Relaxed surfaces of Te3Lu (P-1)

Miller indices refer to the conventional cell with roughly a = 7.6 Å, b = 4.3 Å, c = 24.8 Å, alpha = 90.3°, beta = 92.2°, gamma = 90.1°. A slab's termination, or an adsorbate's site, needn't be the most stable one. Unless it was free, the lattice is the bulk crystal's, which may come from another functional.

A (001) slab (6 Lu and 18 Te atoms), relaxed in r2SCAN+rVV10:
24
Lattice="4.272 0 0 -0.0143 7.5588 0 0 0 36.8233" pbc="T T F"
Te 1.137 1.112 7.595
Te 3.271 4.875 7.657
Lu 3.271 2.355 9.141
Lu 1.133 6.205 9.193
Te 1.132 3.634 11.093
Te 3.264 7.486 11.077
Lu 3.279 5.069 12.642
Te 1.126 6.387 14.284
Te 2.429 2.591 14.431
Te 1.079 4.483 16.384
Te 3.221 0.913 16.474
Te 0.918 1.942 18.417
Te 3.339 5.617 18.406
Te 1.037 6.646 20.349
Te 3.179 3.076 20.439
Te 1.829 4.967 22.392
Te 3.132 1.172 22.539
Lu 0.978 2.49 24.181
Te 0.993 0.073 25.746
Te 3.126 3.925 25.73
Lu 3.125 1.354 27.63
Lu 0.986 5.204 27.682
Te 0.987 2.684 29.166
Te 3.121 6.447 29.228
